Relaxed surfaces of CaPb4Se5 (I4/m)

Miller indices refer to the conventional cell with roughly a = 9.6 Å, c = 6.1 Å. A slab's termination, or an adsorbate's site, needn't be the most stable one. Unless it was free, the lattice is the bulk crystal's, which may come from another functional.

A (001) slab (4 Ca, 16 Pb and 20 Se atoms), relaxed in r2SCAN+rVV10:
40
Lattice="9.6509 0 0 0 9.6509 0 0 0 24.1766" pbc="T T F"
Se 2.78 0.936 7.578
Pb 5.806 1.967 7.574
Se 8.715 2.78 7.578
Pb 1.967 3.845 7.574
Se 4.825 4.825 7.555
Pb 7.684 5.806 7.574
Se 0.936 6.871 7.578
Pb 3.845 7.684 7.574
Se 6.871 8.715 7.578
Ca 0 0 7.804
Pb 2.896 0.959 10.445
Se 5.77 2.006 10.414
Pb 8.692 2.896 10.445
Se 2.006 3.881 10.414
Se 7.645 5.77 10.414
Pb 0.959 6.755 10.445
Se 3.881 7.645 10.414
Pb 6.755 8.692 10.445
Ca 4.825 4.825 10.459
Se 0 0 10.687
Se 4.825 4.825 13.489
Ca 0 0 13.717
Pb 5.784 1.93 13.732
Pb 1.93 3.866 13.732
Pb 7.721 5.784 13.732
Pb 3.866 7.721 13.732
Se 2.82 0.945 13.763
Se 8.706 2.82 13.763
Se 0.945 6.831 13.763
Se 6.831 8.706 13.763
Ca 4.825 4.825 16.373
Se 0 0 16.622
Pb 2.858 0.98 16.603
Se 5.762 2.046 16.599
Pb 8.671 2.858 16.603
Se 2.046 3.889 16.599
Se 7.605 5.762 16.599
Pb 0.98 6.793 16.603
Se 3.889 7.605 16.599
Pb 6.793 8.671 16.603

A (130) slab (4 Ca, 16 Pb and 20 Se atoms), relaxed in r2SCAN+rVV10:
40
Lattice="6.1044 0 0 3.0522 15.2594 0 0 0 24.3405" pbc="T T F"
Se 3.052 15.132 7.546
Pb 3.052 0.018 7.644
Se 3.052 3.062 7.649
Se 6.104 6.107 7.622
Se 6.104 12.199 7.649
Pb 6.104 3.043 7.658
Pb 3.052 6.039 7.684
Se 3.052 9.275 7.664
Pb 6.104 9.187 7.788
Ca 3.052 12.205 7.769
Se 3.052 0.098 10.515
Se 6.104 3.033 10.52
Ca 3.052 3.054 10.549
Pb 6.104 6.055 10.524
Pb 3.052 15.241 10.481
Se 3.052 6.013 10.553
Pb 3.052 9.191 10.565
Se 3.052 12.199 10.622
Pb 6.104 12.245 10.559
Se 6.104 9.165 10.718
Se 3.052 3.043 13.622
Se 6.104 0.009 13.718
Pb 6.104 3.016 13.775
Pb 3.052 6.152 13.816
Se 6.104 6.195 13.788
Se 3.052 9.174 13.82
Ca 6.104 9.153 13.792
Se 6.104 12.109 13.825
Pb 6.104 15.222 13.781
Pb 3.052 12.226 13.86
Ca 0 0.003 16.571
Pb 3.052 3.021 16.552
Se 3.052 0.008 16.692
Se 6.104 2.933 16.676
Se 3.052 6.101 16.719
Pb 6.104 6.169 16.657
Se 6.104 9.146 16.691
Pb 3.052 9.165 16.683
Pb 6.104 12.19 16.696
Se 3.052 12.335 16.794

A (110) slab (2 Ca, 8 Pb and 10 Se atoms), relaxed in r2SCAN+rVV10:
20
Lattice="6.1044 0 0 3.0522 6.8242 0 0 0 27.3021" pbc="T T F"
Se 6.104 5.542 7.628
Pb 3.052 5.417 7.75
Se 3.052 2.796 8.894
Pb 6.104 3.013 8.87
Ca 3.052 0.045 10.174
Se 3.052 6.809 10.244
Se 6.104 4.183 11.534
Pb 3.052 4.103 11.584
Se 3.052 1.292 12.884
Pb 6.104 1.323 12.976
Pb 6.104 5.501 14.326
Se 3.052 5.532 14.418
Pb 3.052 2.721 15.718
Se 6.104 2.641 15.768
Se 3.052 0.015 17.058
Ca 3.052 6.779 17.128
Pb 6.104 3.811 18.432
Se 3.052 4.028 18.408
Pb 3.052 1.407 19.552
Se 6.104 1.283 19.674

A (112) slab (4 Ca, 16 Pb and 20 Se atoms), relaxed in r2SCAN+rVV10:
40
Lattice="7.4757 0 0 0 13.6484 0 0 0 26.7228" pbc="T T F"
Pb 3.99 12.423 7.731
Se 5.062 1.292 8.198
Se 6.228 11.086 8.706
Pb 6.35 4.095 8.83
Se 7.448 6.778 9.233
Ca 7.328 0.01 9.457
Se 1.137 2.658 9.752
Pb 1.141 9.425 9.761
Se 2.445 12.346 10.117
Pb 2.339 5.559 10.276
Pb 3.779 1.38 10.778
Se 3.721 8.188 10.902
Pb 4.982 10.89 11.295
Se 5.091 4.128 11.359
Ca 6.217 6.839 11.864
Se 6.17 0.012 12.091
Se 7.47 9.502 12.348
Pb 0.027 2.734 12.492
Se 1.234 5.527 12.906
Pb 1.211 12.291 13.199
Pb 2.526 8.182 13.523
Se 2.503 1.297 13.817
Pb 3.71 4.09 14.231
Se 3.743 10.971 14.375
Se 5.043 6.812 14.632
Ca 4.996 13.634 14.859
Se 6.122 2.696 15.364
Pb 6.231 9.583 15.428
Se 0.016 12.285 15.821
Pb 7.434 5.444 15.945
Pb 1.398 1.265 16.446
Se 1.292 8.127 16.606
Se 2.6 4.166 16.971
Pb 2.597 11.048 16.962
Ca 3.885 6.814 17.266
Se 3.765 0.047 17.49
Pb 4.863 2.729 17.893
Se 4.985 9.387 18.017
Se 6.151 5.532 18.524
Pb 7.223 8.05 18.992
